Relaxed structures from a DFT study of these cases:
- tetrakis(dimethylamido)titanium adsorbed on a full inhibitor layer of acetic acid (bound by AcOH → C2H3O2* + ½ H2; 7.6 per nm²) on bare Ru(0001)
- the reaction Ti(NMe2)4 → C8H23N4Ti* + H* (by C-H scission; Ti(NMe2)4 = tetrakis(dimethylamido)titanium) at a full inhibitor layer of acetic acid (bound by AcOH → C2H3O2* + ½ H2; 7.6 per nm²) on bare Ru(0001)
- the reaction [C2H3O2]* + Ti(NMe2)4 → NMe2* + [C2H3O2]Ti(NMe2)3* (Ti(NMe2)4 = tetrakis(dimethylamido)titanium) at a full inhibitor layer of acetic acid (bound by AcOH → C2H3O2* + ½ H2; 7.6 per nm²) on bare Ru(0001)
- the reaction Ti(NMe2)4 → Ti(NMe2)3* + NMe2* (Ti(NMe2)4 = tetrakis(dimethylamido)titanium) at a full inhibitor layer of acetic acid (bound by AcOH → C2H3O2* + ½ H2; 7.6 per nm²) on bare Ru(0001)
- tetrakis(dimethylamido)titanium adsorbed on a full inhibitor layer of acetic acid (bound by AcOH → C2H3O2* + ½ H2; 7.6 per nm²), less one molecule per cell, on bare Ru(0001)
- the reaction Ti(NMe2)4 → C8H23N4Ti* + H* (by C-H scission; Ti(NMe2)4 = tetrakis(dimethylamido)titanium) at a full inhibitor layer of acetic acid (bound by AcOH → C2H3O2* + ½ H2; 7.6 per nm²), less one molecule per cell, on bare Ru(0001)
- the reaction [C2H3O2]* + Ti(NMe2)4 → NMe2* + [C2H3O2]Ti(NMe2)3* (Ti(NMe2)4 = tetrakis(dimethylamido)titanium) at a full inhibitor layer of acetic acid (bound by AcOH → C2H3O2* + ½ H2; 7.6 per nm²), less one molecule per cell, on bare Ru(0001)
- the reaction Ti(NMe2)4 → Ti(NMe2)3* + NMe2* (Ti(NMe2)4 = tetrakis(dimethylamido)titanium) at a full inhibitor layer of acetic acid (bound by AcOH → C2H3O2* + ½ H2; 7.6 per nm²), less one molecule per cell, on bare Ru(0001)

They can include metastable forms and reference structures, such as a clean host or a free molecule. Learned potentials proposed many of the starting structures, and made any amorphous part.

A slab (C30H57N4O22Ru100Ti), relaxed in r2SCAN+rVV10 with the first 50 atoms held:
214
Lattice="13.485 0 0 -6.7425 11.6784 0 0 0 32.5" pbc="T T F"
Ru 0 1.557 6
Ru 2.697 1.557 6
Ru 5.394 1.557 6
Ru 8.091 1.557 6
Ru 10.788 1.557 6
Ru -1.349 3.893 6
Ru 1.348 3.893 6
Ru 4.045 3.893 6
Ru 6.742 3.893 6
Ru 9.439 3.893 6
Ru -2.697 6.229 6
Ru 0 6.229 6
Ru 2.697 6.229 6
Ru 5.394 6.229 6
Ru 8.091 6.229 6
Ru -4.046 8.564 6
Ru -1.349 8.564 6
Ru 1.348 8.564 6
Ru 4.045 8.564 6
Ru 6.742 8.564 6
Ru -5.394 10.9 6
Ru -2.697 10.9 6
Ru 0 10.9 6
Ru 2.697 10.9 6
Ru 5.394 10.9 6
Ru 1.348 0.779 8.126
Ru 4.045 0.779 8.126
Ru 6.742 0.779 8.126
Ru 9.439 0.779 8.126
Ru 12.136 0.779 8.126
Ru 0 3.114 8.126
Ru 2.697 3.114 8.126
Ru 5.394 3.114 8.126
Ru 8.091 3.114 8.126
Ru 10.788 3.114 8.126
Ru -1.349 5.45 8.126
Ru 1.348 5.45 8.126
Ru 4.045 5.45 8.126
Ru 6.742 5.45 8.126
Ru 9.439 5.45 8.126
Ru -2.697 7.786 8.126
Ru 0 7.786 8.126
Ru 2.697 7.786 8.126
Ru 5.394 7.786 8.126
Ru 8.091 7.786 8.126
Ru -4.046 10.121 8.126
Ru -1.349 10.121 8.126
Ru 1.348 10.121 8.126
Ru 4.045 10.121 8.126
Ru 6.742 10.121 8.126
Ru 0.005 1.562 10.25
Ru 4.049 3.888 10.245
Ru 2.689 6.226 10.242
Ru 5.387 6.224 10.241
Ru -4.041 8.558 10.248
Ru 4.044 8.567 10.24
Ru 6.747 8.562 10.245
Ru -5.394 10.902 10.245
Ru 5.394 10.909 10.24
Ru 2.702 1.553 10.258
Ru 5.4 1.553 10.26
Ru 8.091 1.555 10.258
Ru 10.792 1.56 10.259
Ru -1.347 3.893 10.259
Ru 1.35 3.895 10.254
Ru 6.748 3.895 10.258
Ru 9.441 3.891 10.266
Ru -2.705 6.227 10.256
Ru -0.005 6.23 10.254
Ru 8.092 6.223 10.254
Ru -1.351 8.567 10.259
Ru 1.35 8.567 10.251
Ru -2.698 10.896 10.264
Ru -0.005 10.898 10.263
Ru 2.699 10.902 10.26
Ru 1.351 0.739 12.291
Ru 6.774 0.75 12.3
Ru 4.072 0.79 12.308
Ru 9.487 0.791 12.305
Ru 12.145 0.771 12.288
Ru 0.037 3.11 12.298
Ru 2.681 3.121 12.288
Ru 5.394 3.093 12.289
Ru 8.097 3.123 12.298
Ru 10.82 3.138 12.306
Ru -1.371 5.444 12.288
Ru 4.042 5.45 12.267
Ru 1.337 5.48 12.292
Ru 6.688 5.479 12.311
Ru 9.391 5.453 12.319
Ru -2.707 7.793 12.297
Ru 0.024 7.774 12.29
Ru 2.735 7.804 12.279
Ru 5.422 7.8 12.255
Ru 8.073 7.793 12.281
Ru -4.087 10.124 12.305
Ru -1.372 10.096 12.314
Ru 1.339 10.132 12.297
Ru 4.066 10.095 12.296
Ru 6.731 10.088 12.265
H 6.744 8.546 13.381
O 5.338 2.91 14.348
O 4.107 5.482 14.318
O 1.369 0.529 14.369
O 6.959 0.569 14.364
O 12.021 0.73 14.353
O 9.775 0.84 14.378
O 4.237 0.953 14.393
O 0.266 3.085 14.372
O 2.508 3.134 14.356
O 8.133 3.278 14.352
O 11.003 3.331 14.398
O -1.466 5.328 14.355
O 9.11 5.306 14.422
O 6.342 5.607 14.436
O 1.288 5.686 14.363
O 0.168 7.628 14.355
O -2.632 7.943 14.357
O 2.952 7.943 14.36
O -1.486 9.88 14.392
O 4.093 9.871 14.409
O -4.254 10.269 14.417
O 1.294 10.282 14.375
C 10.907 0.834 14.932
C 4.855 1.907 14.938
C 1.391 3.092 14.936
C -1.957 4.335 14.95
C 5.188 5.533 14.95
C 0.759 6.676 14.93
C -2.026 8.885 14.942
C 0.797 11.291 14.943
C 8.563 4.295 14.952
C 3.505 8.901 14.959
C -4.759 11.286 14.969
H 6.5 9.381 15.11
H 8.715 8.241 15.304
H 7.57 6.929 15.627
C 8.181 7.705 16.091
C 6.565 9.416 16.197
C 10.941 0.953 16.43
C 5.058 1.873 16.429
C 1.411 3.081 16.439
C 8.386 4.271 16.448
C 0.818 6.719 16.432
C -1.972 8.788 16.442
C 0.891 11.368 16.44
C -1.904 4.378 16.452
C 5.063 5.515 16.45
C 3.521 8.815 16.463
C -4.614 11.442 16.457
H 2.976 0.426 16.626
H 6.059 2.242 16.649
H 7.946 0.693 16.727
H 11.897 1.371 16.742
H 7.342 4.484 16.665
H 4.034 5.738 16.728
H 8.919 7.243 16.743
H -1.838 7.743 16.717
H 5.952 10.141 16.72
H 4.945 0.862 16.813
H 10.119 1.577 16.775
H 0.538 2.559 16.829
H 2.318 2.607 16.803
H 8.611 3.273 16.825
H 1.401 4.114 16.791
H -0.877 4.194 16.764
H 5.3 4.511 16.801
H -2.195 5.374 16.79
H 0.037 6.077 16.837
H 1.784 6.349 16.773
H 0.646 7.733 16.787
H 4.253 8.065 16.765
H 2.55 8.494 16.826
H -1.161 9.391 16.843
H 1.59 10.629 16.823
H 1.241 0.236 16.872
H 4.332 2.527 16.915
H 10.942 3.626 16.9
H 9.01 5.012 16.938
H 5.75 6.217 16.927
N 7.342 8.633 16.862
H -2.919 9.131 16.863
H 3.787 9.766 16.915
H -0.094 11.188 16.87
H 4.077 11.644 16.877
H -4.422 10.494 16.95
H 6.298 11.492 18.158
H 9.242 6.265 18.707
H -2.681 7.085 18.708
Ti 7.392 8.531 18.921
H 4.108 6.829 19.035
H 5.861 5.086 19.182
C 6.254 11.414 19.243
C -3.619 6.967 19.266
N -4.285 8.24 19.442
H 4.535 8.503 19.423
N 6.153 7.158 19.455
H -2.513 9.376 19.528
H 5.201 11.528 19.548
H 7.501 5.553 19.65
H 0.065 0.591 19.656
C 4.751 7.46 19.665
N 6.809 10.164 19.696
C 6.445 5.785 19.798
C -3.428 9.199 20.11
H -3.378 6.501 20.232
H -3.942 10.152 20.23
H 4.456 7.284 20.711
H 6.2 5.574 20.85
H -3.12 8.838 21.103
C 6.788 10.051 21.145
H 7.193 9.085 21.467
H 5.766 10.131 21.543
H -6.089 10.836 21.617

A slab (C30H57N4O22Ru100Ti), relaxed in r2SCAN+rVV10 with the first 50 atoms held:
214
Lattice="13.485 0 0 -6.7425 11.6784 0 0 0 32.5" pbc="T T F"
Ru 0 1.557 6
Ru 2.697 1.557 6
Ru 5.394 1.557 6
Ru 8.091 1.557 6
Ru 10.788 1.557 6
Ru -1.349 3.893 6
Ru 1.348 3.893 6
Ru 4.045 3.893 6
Ru 6.742 3.893 6
Ru 9.439 3.893 6
Ru -2.697 6.229 6
Ru 0 6.229 6
Ru 2.697 6.229 6
Ru 5.394 6.229 6
Ru 8.091 6.229 6
Ru -4.046 8.564 6
Ru -1.349 8.564 6
Ru 1.348 8.564 6
Ru 4.045 8.564 6
Ru 6.742 8.564 6
Ru -5.394 10.9 6
Ru -2.697 10.9 6
Ru 0 10.9 6
Ru 2.697 10.9 6
Ru 5.394 10.9 6
Ru 1.348 0.779 8.126
Ru 4.045 0.779 8.126
Ru 6.742 0.779 8.126
Ru 9.439 0.779 8.126
Ru 12.136 0.779 8.126
Ru 0 3.114 8.126
Ru 2.697 3.114 8.126
Ru 5.394 3.114 8.126
Ru 8.091 3.114 8.126
Ru 10.788 3.114 8.126
Ru -1.349 5.45 8.126
Ru 1.348 5.45 8.126
Ru 4.045 5.45 8.126
Ru 6.742 5.45 8.126
Ru 9.439 5.45 8.126
Ru -2.697 7.786 8.126
Ru 0 7.786 8.126
Ru 2.697 7.786 8.126
Ru 5.394 7.786 8.126
Ru 8.091 7.786 8.126
Ru -4.046 10.121 8.126
Ru -1.349 10.121 8.126
Ru 1.348 10.121 8.126
Ru 4.045 10.121 8.126
Ru 6.742 10.121 8.126
Ru 0.004 1.562 10.25
Ru 4.049 3.888 10.244
Ru 2.688 6.225 10.241
Ru 5.387 6.224 10.24
Ru 4.044 8.567 10.24
Ru 6.747 8.562 10.246
Ru -5.395 10.901 10.243
Ru 5.394 10.909 10.241
Ru 2.702 1.553 10.256
Ru 5.401 1.552 10.259
Ru 8.092 1.555 10.26
Ru 10.792 1.561 10.261
Ru -1.347 3.893 10.26
Ru 1.35 3.895 10.254
Ru 6.749 3.894 10.258
Ru 9.441 3.891 10.268
Ru -2.706 6.228 10.258
Ru -0.006 6.23 10.254
Ru 8.092 6.224 10.255
Ru -4.04 8.555 10.25
Ru -1.352 8.564 10.26
Ru 1.349 8.566 10.25
Ru -2.698 10.896 10.261
Ru -0.004 10.898 10.261
Ru 2.699 10.903 10.261
Ru 1.352 0.739 12.287
Ru 6.776 0.749 12.302
Ru 4.071 0.788 12.304
Ru 9.488 0.791 12.309
Ru 12.146 0.771 12.289
Ru 0.037 3.11 12.298
Ru 2.681 3.12 12.286
Ru 5.394 3.09 12.288
Ru 8.098 3.123 12.301
Ru 10.82 3.139 12.308
Ru -1.372 5.445 12.289
Ru 4.04 5.449 12.263
Ru 1.336 5.48 12.292
Ru 6.686 5.476 12.309
Ru 9.389 5.455 12.322
Ru -2.706 7.793 12.307
Ru 0.022 7.774 12.292
Ru 2.735 7.803 12.275
Ru 5.425 7.801 12.257
Ru 8.069 7.795 12.284
Ru -4.087 10.123 12.297
Ru -1.37 10.095 12.307
Ru 1.34 10.131 12.294
Ru 4.066 10.095 12.297
Ru 6.731 10.087 12.267
H 6.737 8.562 13.404
O 5.34 2.9 14.349
O 4.098 5.469 14.312
O 2.956 7.939 14.35
O 1.381 0.531 14.365
O 6.97 0.569 14.371
O 12.03 0.728 14.356
O 9.783 0.837 14.387
O 4.239 0.943 14.39
O 0.268 3.084 14.373
O 2.51 3.131 14.356
O 8.137 3.285 14.355
O 11.005 3.333 14.403
O -1.466 5.331 14.354
O 9.106 5.318 14.427
O 6.335 5.572 14.428
O 1.286 5.688 14.363
O 0.165 7.632 14.36
O -2.652 7.968 14.382
O -1.494 9.9 14.376
O 4.096 9.868 14.414
O -4.261 10.26 14.401
O 1.296 10.277 14.368
C 10.917 0.826 14.938
C 4.863 1.892 14.935
C 1.394 3.089 14.935
C 5.181 5.495 14.941
C 0.761 6.681 14.93
C -2.087 8.946 14.946
C 0.81 11.289 14.942
C -1.952 4.338 14.951
C 8.568 4.301 14.956
C 3.505 8.896 14.954
C -4.749 11.284 14.955
H 6.562 9.618 15.272
H 8.615 8.254 15.478
H 7.351 7.023 15.59
C 7.985 7.694 16.173
C 10.958 0.925 16.44
C 5.082 1.839 16.424
C 1.415 3.072 16.439
C 5.059 5.451 16.44
C 0.835 6.727 16.433
C 6.54 9.542 16.358
C 0.93 11.336 16.44
C -4.589 11.426 16.441
C 8.407 4.27 16.454
C -1.885 4.382 16.453
C 3.477 8.805 16.457
C -2.111 8.963 16.45
H 3.013 0.395 16.612
H 6.043 2.298 16.65
H 11.898 1.382 16.748
H 7.382 4.55 16.688
H 4.024 5.642 16.719
H 1.886 10.917 16.742
H 7.585 0.68 16.798
H 5.074 0.809 16.774
H 10.11 1.502 16.803
H 0.542 2.548 16.826
H 2.322 2.598 16.799
H 8.575 3.255 16.816
H 1.403 4.104 16.795
H -0.855 4.201 16.752
H 5.328 4.452 16.784
H -2.172 5.38 16.791
H 0.043 6.105 16.848
H 1.798 6.343 16.768
H 8.626 7.091 16.813
H 0.694 7.746 16.784
H 3.978 7.884 16.758
H -1.323 8.302 16.815
H -3.066 8.589 16.814
H 2.444 8.745 16.788
H -1.938 9.971 16.823
H 1.272 0.229 16.86
H 4.3 2.402 16.939
H 10.966 3.628 16.907
H 9.082 4.964 16.944
H 5.728 6.168 16.918
H 3.962 9.653 16.929
H 5.977 10.278 16.92
H -4.403 10.466 16.915
H 0.135 10.728 16.879
H 4.151 11.603 16.87
N 7.178 8.613 16.993
H -2.844 7.18 18.564
H 13.272 0.234 18.846
H 9.112 6.315 18.787
H 4.573 7.655 18.861
H -5.417 11.054 18.943
H 4.622 5.899 19.041
Ti 7.289 8.439 19.056
C -3.69 7.033 19.249
C 4.918 6.846 19.51
N -4.365 8.283 19.545
H -2.641 9.501 19.534
C -6.357 11.234 19.471
N 6.35 6.914 19.715
N 6.429 9.991 19.726
H 4.486 10.807 19.795
H 6.67 4.849 20.006
H -3.301 6.569 20.167
C -3.481 9.229 20.189
H 0.622 0.083 20.407
C 5.173 10.202 20.405
C 6.824 5.81 20.519
H 4.377 6.925 20.465
H -4.015 10.139 20.459
H 4.689 9.253 20.629
H 7.885 5.915 20.738
H -3.055 8.804 21.109
H 5.324 10.738 21.352
H 6.285 5.759 21.475

A slab (C22H33O22Ru100), relaxed in r2SCAN+rVV10 with the first 50 atoms held:
177
Lattice="13.485 0 0 -6.7425 11.6784 0 0 0 25" pbc="T T F"
Ru 0 1.557 6
Ru 2.697 1.557 6
Ru 5.394 1.557 6
Ru 8.091 1.557 6
Ru 10.788 1.557 6
Ru -1.349 3.893 6
Ru 1.348 3.893 6
Ru 4.045 3.893 6
Ru 6.742 3.893 6
Ru 9.439 3.893 6
Ru -2.697 6.229 6
Ru 0 6.229 6
Ru 2.697 6.229 6
Ru 5.394 6.229 6
Ru 8.091 6.229 6
Ru -4.046 8.564 6
Ru -1.349 8.564 6
Ru 1.348 8.564 6
Ru 4.045 8.564 6
Ru 6.742 8.564 6
Ru -5.394 10.9 6
Ru -2.697 10.9 6
Ru 0 10.9 6
Ru 2.697 10.9 6
Ru 5.394 10.9 6
Ru 1.348 0.779 8.126
Ru 4.045 0.779 8.126
Ru 6.742 0.779 8.126
Ru 9.439 0.779 8.126
Ru 12.136 0.779 8.126
Ru 0 3.114 8.126
Ru 2.697 3.114 8.126
Ru 5.394 3.114 8.126
Ru 8.091 3.114 8.126
Ru 10.788 3.114 8.126
Ru -1.349 5.45 8.126
Ru 1.348 5.45 8.126
Ru 4.045 5.45 8.126
Ru 6.742 5.45 8.126
Ru 9.439 5.45 8.126
Ru -2.697 7.786 8.126
Ru 0 7.786 8.126
Ru 2.697 7.786 8.126
Ru 5.394 7.786 8.126
Ru 8.091 7.786 8.126
Ru -4.046 10.121 8.126
Ru -1.349 10.121 8.126
Ru 1.348 10.121 8.126
Ru 4.045 10.121 8.126
Ru 6.742 10.121 8.126
Ru 0.004 1.562 10.248
Ru 2.69 6.225 10.25
Ru 5.388 6.225 10.248
Ru -4.045 8.557 10.248
Ru 4.048 8.565 10.243
Ru 6.746 8.562 10.243
Ru -5.394 10.899 10.244
Ru 5.396 10.907 10.241
Ru 2.702 1.554 10.258
Ru 5.399 1.553 10.262
Ru 8.09 1.555 10.259
Ru 10.79 1.561 10.261
Ru -1.349 3.892 10.258
Ru 1.351 3.898 10.256
Ru 4.052 3.89 10.253
Ru 6.747 3.895 10.262
Ru 9.439 3.889 10.268
Ru -2.704 6.228 10.25
Ru -0.003 6.23 10.254
Ru 8.087 6.227 10.255
Ru -1.35 8.566 10.259
Ru 1.352 8.567 10.254
Ru -2.698 10.896 10.26
Ru -0.004 10.898 10.263
Ru 2.698 10.902 10.259
Ru 5.429 7.802 12.245
Ru 6.73 10.089 12.249
Ru 1.351 0.738 12.289
Ru 6.773 0.748 12.305
Ru 4.065 0.784 12.305
Ru 9.484 0.789 12.308
Ru 12.141 0.775 12.287
Ru 0.035 3.11 12.295
Ru 2.677 3.122 12.291
Ru 5.394 3.083 12.302
Ru 8.097 3.124 12.304
Ru 10.818 3.141 12.311
Ru -1.372 5.445 12.283
Ru 4.046 5.449 12.284
Ru 1.337 5.481 12.302
Ru 6.689 5.489 12.314
Ru 9.394 5.453 12.309
Ru -2.704 7.791 12.296
Ru 0.024 7.774 12.29
Ru 2.739 7.806 12.288
Ru 8.066 7.795 12.27
Ru -4.096 10.115 12.292
Ru -1.377 10.094 12.31
Ru 1.341 10.134 12.3
Ru 4.075 10.093 12.289
O 12.009 0.74 14.344
O -1.451 5.331 14.335
O 4.146 5.472 14.341
O 0.168 7.642 14.344
O 1.319 0.474 14.362
O 6.932 0.556 14.362
O 9.764 0.822 14.375
O 4.178 0.927 14.379
O 5.308 2.872 14.362
O 0.252 3.068 14.359
O 2.49 3.12 14.354
O 8.137 3.319 14.351
O 11.009 3.34 14.402
O 9.127 5.341 14.385
O 6.38 5.648 14.413
O 1.293 5.702 14.373
O -2.666 7.941 14.353
O 3.006 7.949 14.37
O -1.547 9.891 14.373
O 4.189 9.851 14.372
O -4.412 10.155 14.371
O 1.286 10.277 14.375
C 10.896 0.797 14.933
C 4.768 1.889 14.942
C 1.374 3.04 14.932
C -1.915 4.332 14.943
C 8.564 4.35 14.936
C 0.775 6.706 14.931
C -2.128 8.921 14.936
C 3.647 8.866 14.946
C -4.995 11.12 14.941
C 0.746 11.264 14.944
C 5.241 5.543 14.955
C 10.925 0.81 16.434
C 4.846 1.882 16.442
C 1.396 2.904 16.427
C -1.786 4.378 16.438
C 8.414 4.353 16.43
C 0.874 6.822 16.425
C 3.834 8.766 16.436
C -2.171 8.94 16.437
C -5.225 11.01 16.423
C 0.74 11.294 16.445
C 5.175 5.521 16.456
H 2.126 2.147 16.704
H 5.879 2.056 16.742
H 7.447 3.928 16.684
H -0.74 4.54 16.685
H 1.141 7.846 16.68
H 4.864 9.018 16.692
H -5.278 9.962 16.715
H -6.139 11.535 16.691
H 7.793 0.602 16.788
H 4.499 0.932 16.844
H 11.875 1.208 16.784
H 10.093 1.395 16.822
H 0.416 2.625 16.804
H 4.233 2.694 16.835
H 5.513 4.546 16.802
H -2.354 5.231 16.813
H 8.517 5.357 16.836
H 4.149 5.669 16.785
H 1.614 6.129 16.819
H 3.589 7.77 16.79
H -2.842 8.169 16.809
H -1.163 8.771 16.818
H -2.499 9.923 16.777
H -0.279 11.118 16.791
H 4.082 11.463 16.793
H 11.351 3.461 16.903
H 9.179 3.708 16.861
H 1.707 3.853 16.87
H 5.837 6.275 16.882
H -0.1 6.611 16.868
H 3.182 9.483 16.936
H 1.393 10.528 16.854
H -4.39 11.473 16.954

A slab (C30H57N4O22Ru100Ti, net moment 0.6 μB), relaxed in r2SCAN+rVV10 with the first 50 atoms held:
214
Lattice="13.485 0 0 -6.7425 11.6784 0 0 0 32.5" pbc="T T F"
Ru 0 1.557 6
Ru 2.697 1.557 6
Ru 5.394 1.557 6
Ru 8.091 1.557 6
Ru 10.788 1.557 6
Ru -1.349 3.893 6
Ru 1.348 3.893 6
Ru 4.045 3.893 6
Ru 6.742 3.893 6
Ru 9.439 3.893 6
Ru -2.697 6.229 6
Ru 0 6.229 6
Ru 2.697 6.229 6
Ru 5.394 6.229 6
Ru 8.091 6.229 6
Ru -4.046 8.564 6
Ru -1.349 8.564 6
Ru 1.348 8.564 6
Ru 4.045 8.564 6
Ru 6.742 8.564 6
Ru -5.394 10.9 6
Ru -2.697 10.9 6
Ru 0 10.9 6
Ru 2.697 10.9 6
Ru 5.394 10.9 6
Ru 1.348 0.779 8.126
Ru 4.045 0.779 8.126
Ru 6.742 0.779 8.126
Ru 9.439 0.779 8.126
Ru 12.136 0.779 8.126
Ru 0 3.114 8.126
Ru 2.697 3.114 8.126
Ru 5.394 3.114 8.126
Ru 8.091 3.114 8.126
Ru 10.788 3.114 8.126
Ru -1.349 5.45 8.126
Ru 1.348 5.45 8.126
Ru 4.045 5.45 8.126
Ru 6.742 5.45 8.126
Ru 9.439 5.45 8.126
Ru -2.697 7.786 8.126
Ru 0 7.786 8.126
Ru 2.697 7.786 8.126
Ru 5.394 7.786 8.126
Ru 8.091 7.786 8.126
Ru -4.046 10.121 8.126
Ru -1.349 10.121 8.126
Ru 1.348 10.121 8.126
Ru 4.045 10.121 8.126
Ru 6.742 10.121 8.126
Ru 0.005 1.563 10.248
Ru 4.05 3.888 10.245
Ru 2.688 6.225 10.241
Ru 5.387 6.225 10.241
Ru 4.044 8.566 10.241
Ru 6.747 8.563 10.247
Ru -5.396 10.901 10.243
Ru 5.395 10.909 10.241
Ru 2.702 1.553 10.256
Ru 5.401 1.552 10.259
Ru 8.092 1.554 10.259
Ru 10.792 1.561 10.26
Ru -1.347 3.893 10.259
Ru 1.35 3.895 10.253
Ru 6.748 3.895 10.257
Ru 9.441 3.892 10.268
Ru -2.706 6.228 10.259
Ru -0.006 6.23 10.254
Ru 8.092 6.224 10.256
Ru -4.04 8.555 10.251
Ru -1.352 8.564 10.26
Ru 1.349 8.566 10.251
Ru -2.698 10.896 10.26
Ru -0.004 10.898 10.26
Ru 2.699 10.902 10.261
Ru 1.352 0.74 12.285
Ru 6.776 0.749 12.301
Ru 4.071 0.788 12.304
Ru 9.489 0.791 12.31
Ru 12.146 0.772 12.286
Ru 0.038 3.11 12.298
Ru 2.681 3.12 12.287
Ru 5.394 3.09 12.289
Ru 8.097 3.123 12.298
Ru 10.82 3.139 12.307
Ru -1.372 5.445 12.289
Ru 4.041 5.449 12.265
Ru 1.336 5.479 12.291
Ru 6.687 5.476 12.309
Ru 9.389 5.454 12.323
Ru -2.705 7.793 12.309
Ru 0.023 7.774 12.292
Ru 2.736 7.803 12.277
Ru 5.426 7.802 12.258
Ru 8.069 7.795 12.287
Ru -4.087 10.123 12.296
Ru -1.37 10.095 12.306
Ru 1.34 10.132 12.295
Ru 4.066 10.095 12.296
Ru 6.731 10.087 12.268
H 6.739 8.566 13.411
O 12.031 0.731 14.346
O 5.337 2.898 14.349
O 8.134 3.276 14.346
O 4.104 5.471 14.313
O 1.373 0.53 14.358
O 6.967 0.571 14.368
O 9.786 0.837 14.387
O 4.233 0.943 14.388
O 0.267 3.084 14.371
O 2.509 3.131 14.355
O 11.006 3.332 14.399
O -1.465 5.33 14.351
O 9.107 5.306 14.426
O 6.341 5.576 14.423
O 1.288 5.687 14.358
O 0.168 7.631 14.359
O 2.96 7.939 14.35
O -2.646 7.971 14.385
O -1.495 9.905 14.37
O 4.096 9.869 14.407
O -4.269 10.259 14.395
O 1.294 10.279 14.368
C 10.922 0.826 14.935
C 4.856 1.893 14.936
C 1.393 3.086 14.935
C -1.95 4.336 14.949
C 5.189 5.504 14.94
C 0.764 6.679 14.928
C -2.085 8.952 14.946
C 0.807 11.292 14.942
C 8.568 4.288 14.953
C 3.504 8.9 14.953
C -4.765 11.278 14.951
H 8.645 8.249 15.51
H 6.449 9.49 15.458
H 7.411 6.994 15.655
C 8.066 7.657 16.223
C 10.973 0.921 16.436
C 5.062 1.843 16.426
C 1.415 3.065 16.439
C 8.408 4.244 16.45
C -1.884 4.381 16.45
C 5.075 5.472 16.439
C 0.842 6.723 16.43
C -2.097 8.979 16.45
C 0.924 11.342 16.439
C -4.628 11.409 16.437
C 3.468 8.825 16.456
C 6.539 9.423 16.54
H 2.945 0.41 16.626
H 11.906 1.394 16.738
H 6.026 2.293 16.659
H 7.383 4.524 16.687
H 4.047 5.681 16.729
H 1.883 10.935 16.744
H 7.567 0.686 16.794
H 5.039 0.815 16.782
H 10.116 1.476 16.811
H 0.537 2.552 16.828
H 2.316 2.576 16.795
H 8.573 3.224 16.8
H 1.423 4.095 16.799
H -0.854 4.203 16.75
H 5.331 4.472 16.789
H -2.174 5.377 16.786
H 0.046 6.105 16.847
H 1.803 6.334 16.763
H 8.757 7.045 16.8
H 0.708 7.742 16.782
H 3.976 7.915 16.778
H -1.276 8.357 16.81
H -3.029 8.569 16.834
H 2.434 8.762 16.781
H -1.96 9.996 16.811
H 1.21 0.167 16.855
H 4.283 2.418 16.93
H 10.969 3.626 16.904
H 9.082 4.931 16.948
H 5.759 6.182 16.905
H 3.942 9.684 16.916
H -4.41 10.45 16.899
H 0.135 10.728 16.878
H 4.197 11.595 16.858
N 7.299 8.533 17.12
H 6.008 10.135 17.16
H -2.628 6.983 18.498
H 9.314 6.166 18.802
H 4.827 7.51 18.867
H 0.113 0.198 19.05
H 4.922 5.764 19.132
Ti 7.575 8.363 19.138
H -5.09 11.012 19.058
C -3.442 6.863 19.226
H -2.298 9.287 19.509
C 5.171 6.742 19.565
N -4.064 8.129 19.555
C -6.009 11.175 19.628
N 6.589 6.87 19.822
N 6.784 9.928 19.87
H 4.843 10.742 20.015
H -3.018 6.385 20.121
C -3.133 9.041 20.181
H 6.949 4.834 20.256
H 4.588 6.846 20.493
H -3.629 9.97 20.462
C 5.546 10.116 20.587
H -5.734 11.674 20.569
C 7.065 5.832 20.708
H 5.068 9.159 20.787
H 8.117 5.978 20.949
H -2.701 8.602 21.092
H 5.717 10.619 21.55
H 6.5 5.826 21.651
